Relaxed structures: Pa-3 RuSe2(100) on P-4m2 AlInP2(100) [zincblende (110)]

2 cells of RuSe2(100) on 3 of AlInP2(100), with [010] along [001]; the film is strained by +0.7% and −4.5% in the plane and +0.9% along its normal. The learned potential PET-MAD placed the film on the substrate, for up to three pairs of terminations. DFT then relaxed up to 6 Å on each side of the interface, with the rest of the substrate held and the rest of the film rigid, and the same atoms of each slab alone.

The interface (15 Al, 15 In, 30 P, 32 Ru and 64 Se atoms), relaxed in r2SCAN+rVV10:
156
Lattice="0 5.688 0 -11.9988 0 0 0 0 56" pbc="T T F"
P -10.004 3.938 6.861
P -6.004 3.938 6.861
P -2.005 3.938 6.861
In -8.005 5.266 7.444
In -4.005 5.266 7.444
In -0.006 5.266 7.444
P -8 1.528 8.999
P -4 1.528 8.999
P 0 1.528 8.999
Al -9.998 2.82 8.95
Al -5.999 2.82 8.95
Al -1.999 2.82 8.95
P -9.998 4.105 10.992
P -5.998 4.105 10.992
P -1.999 4.105 10.992
In -11.997 5.67 11.04
In -7.997 5.67 11.04
In -3.997 5.67 11.04
P -7.999 1.55 13.008
P -4 1.55 13.008
P 0 1.55 13.008
Al -9.999 2.844 13.008
Al -5.999 2.844 13.008
Al -2 2.844 13.008
In -7.999 0 15.008
In -4 0 15.008
In 0 0 15.008
P -9.999 4.138 15.008
P -5.999 4.138 15.008
P -2 4.138 15.008
P -7.999 1.55 17.007
P -4 1.55 17.007
P 0 1.55 17.007
Al -9.999 2.844 17.007
Al -5.999 2.844 17.007
Al -2 2.844 17.007
In -7.999 0 19.007
In -4 0 19.007
In 0 0 19.007
P -9.999 4.138 19.007
P -5.999 4.138 19.007
P -2 4.138 19.007
P -3.991 1.574 20.983
Al -9.986 2.812 21.017
Al -6.009 2.823 20.967
Al -1.976 2.821 20.972
P -11.984 1.498 21.058
P -7.996 1.492 21.062
P -5.923 4.223 22.875
P -2.049 4.17 22.917
In -3.969 0.131 23.03
In -11.938 5.548 23.035
P -9.993 3.931 23.099
In -8.06 5.579 23.083
Al -6.079 2.832 24.715
Al -1.755 2.808 24.782
P -0.15 1.232 25.103
P -7.816 1.404 25.066
P -3.918 1.831 25.145
Al -10.015 2.527 25.162
Se -0.549 4.099 26.64
Se -6.575 4.186 26.648
Se -9.621 5.551 26.687
Se -3.458 5.662 26.658
Ru -7.398 0.63 27.341
Ru -1.261 0.583 27.329
Ru -4.35 3.409 27.272
Ru -10.337 3.443 27.424
Se -11.021 1.243 28.13
Se -5.106 1.276 28.111
Se -8.118 2.784 28.072
Se -2.029 2.769 28.072
Se -5.053 4.101 29.592
Se -8.052 5.628 29.646
Se -2.044 5.624 29.629
Se -11.067 4.106 29.703
Ru -4.329 0.601 30.339
Ru -7.322 3.438 30.34
Ru -10.324 0.598 30.405
Ru -1.332 3.436 30.38
Se -6.594 1.248 31.099
Se -0.585 1.256 31.106
Se -9.582 2.784 31.114
Se -3.591 2.777 31.084
Se -6.587 4.092 32.638
Se -0.588 4.092 32.638
Se -9.587 5.619 32.637
Se -3.587 5.619 32.637
Ru -7.32 0.588 33.37
Ru -1.321 0.588 33.37
Ru -10.32 3.434 33.371
Ru -4.32 3.434 33.371
Se -11.052 1.245 34.101
Se -5.052 1.245 34.101
Se -8.053 2.772 34.101
Se -2.053 2.772 34.101
Se -11.053 4.088 35.647
Se -5.054 4.088 35.647
Se -8.051 5.615 35.645
Se -2.052 5.615 35.645
Ru -10.317 0.587 36.376
Ru -4.318 0.587 36.376
Ru -7.319 3.43 36.375
Ru -1.32 3.43 36.375
Se -6.585 1.246 37.108
Se -0.586 1.246 37.108
Se -9.588 2.775 37.109
Se -3.588 2.775 37.109
Se -6.587 4.092 38.652
Se -0.588 4.092 38.652
Se -9.587 5.619 38.651
Se -3.587 5.619 38.651
Ru -7.32 0.588 39.383
Ru -1.321 0.588 39.383
Ru -10.32 3.434 39.384
Ru -4.32 3.434 39.384
Se -11.052 1.245 40.114
Se -5.052 1.245 40.114
Se -8.053 2.772 40.114
Se -2.053 2.772 40.114
Se -11.053 4.088 41.66
Se -5.054 4.088 41.66
Se -8.051 5.615 41.659
Se -2.052 5.615 41.659
Ru -10.317 0.587 42.389
Ru -4.318 0.587 42.389
Ru -7.319 3.43 42.388
Ru -1.32 3.43 42.388
Se -6.585 1.246 43.121
Se -0.586 1.246 43.121
Se -9.588 2.775 43.122
Se -3.588 2.775 43.122
Se -6.574 4.098 44.667
Se -0.575 4.098 44.667
Se -9.57 5.612 44.665
Se -3.571 5.612 44.665
Ru -7.312 0.59 45.406
Ru -1.313 0.59 45.406
Ru -10.313 3.433 45.405
Ru -4.314 3.433 45.405
Se -11.069 1.255 46.118
Se -5.07 1.255 46.118
Se -8.072 2.768 46.119
Se -2.073 2.768 46.119
Se -11.105 4.092 47.724
Se -5.106 4.092 47.724
Se -8.107 5.616 47.726
Se -2.108 5.616 47.726
Ru -10.42 0.642 48.267
Ru -4.42 0.642 48.267
Ru -7.417 3.378 48.266
Ru -1.417 3.378 48.266
Se -6.612 1.233 49.148
Se -0.612 1.233 49.148
Se -9.611 2.793 49.152
Se -3.612 2.793 49.152

The strained slab of Pa-3 RuSe2(100) alone (32 Ru and 64 Se atoms), relaxed in r2SCAN+rVV10:
96
Lattice="0 5.688 0 -11.9988 0 0 0 0 35.84" pbc="T T F"
Se -6.574 3.949 6.668
Se -0.575 3.949 6.668
Se -9.574 5.506 6.668
Se -3.574 5.506 6.669
Ru -7.394 0.427 7.523
Ru -1.394 0.427 7.523
Ru -10.393 3.341 7.523
Ru -4.394 3.341 7.523
Se -11.086 1.122 8.117
Se -5.086 1.122 8.117
Se -8.086 2.646 8.117
Se -2.087 2.646 8.117
Se -11.051 3.975 9.677
Se -5.051 3.974 9.677
Se -8.051 5.481 9.677
Se -2.051 5.481 9.677
Ru -10.303 0.464 10.402
Ru -4.303 0.464 10.402
Ru -7.303 3.304 10.402
Ru -1.303 3.304 10.402
Se -6.57 1.124 11.145
Se -0.57 1.124 11.145
Se -9.569 2.644 11.145
Se -3.57 2.644 11.145
Se -6.566 3.964 12.679
Se -0.567 3.964 12.679
Se -9.566 5.491 12.678
Se -3.567 5.491 12.678
Ru -7.3 0.46 13.411
Ru -1.301 0.46 13.411
Ru -10.299 3.305 13.412
Ru -4.3 3.305 13.412
Se -11.031 1.116 14.142
Se -5.032 1.116 14.142
Se -8.032 2.644 14.141
Se -2.033 2.644 14.141
Se -11.033 3.959 15.687
Se -5.033 3.959 15.687
Se -8.031 5.487 15.686
Se -2.031 5.487 15.686
Ru -10.297 0.458 16.416
Ru -4.297 0.458 16.416
Ru -7.299 3.302 16.416
Ru -1.299 3.302 16.416
Se -6.565 1.118 17.148
Se -0.565 1.118 17.148
Se -9.567 2.647 17.15
Se -3.568 2.647 17.15
Se -6.566 3.964 18.692
Se -0.567 3.964 18.692
Se -9.566 5.491 18.691
Se -3.567 5.491 18.691
Ru -7.3 0.46 19.424
Ru -1.301 0.46 19.424
Ru -10.299 3.305 19.425
Ru -4.3 3.305 19.425
Se -11.031 1.116 20.155
Se -5.032 1.116 20.155
Se -8.032 2.644 20.154
Se -2.033 2.644 20.154
Se -11.033 3.959 21.701
Se -5.033 3.959 21.701
Se -8.031 5.487 21.699
Se -2.031 5.487 21.699
Ru -10.297 0.458 22.43
Ru -4.297 0.458 22.43
Ru -7.299 3.302 22.429
Ru -1.299 3.302 22.429
Se -6.565 1.118 23.162
Se -0.565 1.118 23.162
Se -9.567 2.647 23.163
Se -3.568 2.647 23.163
Se -6.554 3.97 24.707
Se -0.555 3.97 24.707
Se -9.55 5.484 24.706
Se -3.551 5.484 24.706
Ru -7.292 0.462 25.447
Ru -1.292 0.462 25.447
Ru -10.293 3.304 25.445
Ru -4.294 3.304 25.445
Se -11.049 1.126 26.159
Se -5.049 1.126 26.159
Se -8.052 2.64 26.16
Se -2.052 2.64 26.16
Se -11.085 3.964 27.764
Se -5.085 3.964 27.764
Se -8.087 5.487 27.766
Se -2.087 5.487 27.766
Ru -10.399 0.514 28.307
Ru -4.4 0.514 28.307
Ru -7.397 3.249 28.306
Ru -1.397 3.249 28.306
Se -6.591 1.105 29.189
Se -0.592 1.105 29.189
Se -9.591 2.665 29.192
Se -3.592 2.665 29.192

The interface (15 Al, 15 In, 30 P, 32 Ru and 64 Se atoms), relaxed in r2SCAN+rVV10:
156
Lattice="0 5.688 0 -11.9988 0 0 0 0 56" pbc="T T F"
P -8.002 1.447 6.722
P -4.002 1.447 6.722
P -0.003 1.447 6.722
Al -10.001 2.474 7.396
Al -6.002 2.474 7.396
Al -2.002 2.474 7.396
In -11.997 0.021 8.847
In -7.998 0.021 8.847
In -3.998 0.021 8.847
P -9.999 4.163 9.015
P -5.999 4.163 9.015
P -2 4.163 9.015
P -7.998 1.526 10.934
P -3.999 1.526 10.934
P 0.001 1.526 10.934
Al -9.998 2.829 10.991
Al -5.998 2.829 10.991
Al -1.999 2.829 10.991
In -7.999 0 12.963
In -4 0 12.963
In 0 0 12.963
P -9.999 4.138 12.963
P -5.999 4.138 12.963
P -2 4.138 12.963
P -7.999 1.55 14.963
P -4 1.55 14.963
P 0 1.55 14.963
Al -9.999 2.844 14.963
Al -5.999 2.844 14.963
Al -2 2.844 14.963
In -7.999 0 16.963
In -4 0 16.963
In 0 0 16.963
P -9.999 4.138 16.963
P -5.999 4.138 16.963
P -2 4.138 16.963
P -7.999 1.55 18.963
P -4 1.55 18.963
P 0 1.55 18.963
Al -9.999 2.844 18.963
Al -5.999 2.844 18.963
Al -2 2.844 18.963
P -5.997 4.175 20.923
In -8.034 5.664 20.925
In -3.959 5.656 20.924
In 0.001 0.022 21.002
P -10.025 4.109 21.005
P -1.969 4.106 21.002
P -7.968 1.63 22.853
P -4.018 1.583 22.873
Al -5.976 2.884 22.893
Al -10.04 2.809 23.044
Al -1.983 2.8 23.035
P -0.01 1.452 23.084
In -8.103 5.632 24.646
In -3.818 5.643 24.73
P -5.964 4.253 24.882
P -9.887 4.045 25.047
P -2.123 3.918 25.092
In -0.026 5.492 25.11
Se -5.46 2.809 26.694
Se -8.592 1.349 26.831
Se -2.571 1.273 26.811
Se -11.661 2.712 26.838
Ru -9.438 3.48 27.446
Ru -3.284 3.455 27.438
Ru -6.405 0.657 27.537
Ru -0.381 0.626 27.612
Se -7.133 4.186 28.206
Se -10.143 5.644 28.206
Se -4.074 5.645 28.208
Se -1.069 4.116 28.261
Se -4.073 2.814 29.728
Se -7.09 1.297 29.75
Se -1.096 1.291 29.836
Se -10.076 2.819 29.762
Ru -6.352 3.478 30.447
Ru -9.35 0.629 30.48
Ru -3.358 0.624 30.51
Ru -0.353 3.473 30.527
Se -8.616 4.13 31.221
Se -2.616 4.133 31.23
Se -11.608 5.658 31.247
Se -5.616 5.654 31.22
Se -8.613 1.285 32.765
Se -2.614 1.285 32.765
Se -11.613 2.812 32.764
Se -5.614 2.812 32.764
Ru -6.346 0.626 33.498
Ru -0.347 0.626 33.498
Ru -9.347 3.469 33.497
Ru -3.347 3.469 33.497
Se -7.078 4.125 34.228
Se -1.079 4.125 34.228
Se -10.079 5.653 34.228
Se -4.079 5.653 34.228
Se -7.08 1.28 35.774
Se -1.08 1.28 35.774
Se -10.077 2.808 35.772
Se -4.078 2.808 35.772
Ru -9.345 0.623 36.502
Ru -3.346 0.623 36.502
Ru -6.344 3.467 36.503
Ru -0.344 3.467 36.503
Se -8.611 4.127 37.235
Se -2.612 4.127 37.235
Se -11.614 5.656 37.236
Se -5.614 5.656 37.236
Se -8.613 1.285 38.779
Se -2.614 1.285 38.779
Se -11.613 2.812 38.778
Se -5.614 2.812 38.778
Ru -6.346 0.626 39.511
Ru -0.347 0.626 39.511
Ru -9.347 3.469 39.51
Ru -3.347 3.469 39.51
Se -7.078 4.125 40.241
Se -1.079 4.125 40.241
Se -10.079 5.653 40.241
Se -4.079 5.653 40.241
Se -7.08 1.28 41.787
Se -1.08 1.28 41.787
Se -10.077 2.808 41.786
Se -4.078 2.808 41.786
Ru -9.345 0.623 42.516
Ru -3.346 0.623 42.516
Ru -6.344 3.467 42.516
Ru -0.344 3.467 42.516
Se -8.611 4.127 43.248
Se -2.612 4.127 43.248
Se -11.614 5.656 43.249
Se -5.614 5.656 43.249
Se -8.601 1.291 44.794
Se -2.601 1.291 44.794
Se -11.597 2.805 44.792
Se -5.597 2.805 44.792
Ru -6.34 0.625 45.532
Ru -0.341 0.625 45.532
Ru -9.338 3.471 45.533
Ru -3.339 3.471 45.533
Se -7.096 4.135 46.245
Se -1.096 4.135 46.245
Se -10.098 5.649 46.246
Se -4.099 5.649 46.246
Se -7.132 1.285 47.851
Se -1.132 1.285 47.851
Se -10.133 2.808 47.853
Se -4.134 2.808 47.853
Ru -9.443 0.571 48.393
Ru -3.444 0.571 48.393
Ru -6.446 3.523 48.394
Ru -0.447 3.523 48.394
Se -8.638 4.114 49.276
Se -2.638 4.114 49.276
Se -11.637 5.674 49.279
Se -5.638 5.674 49.279
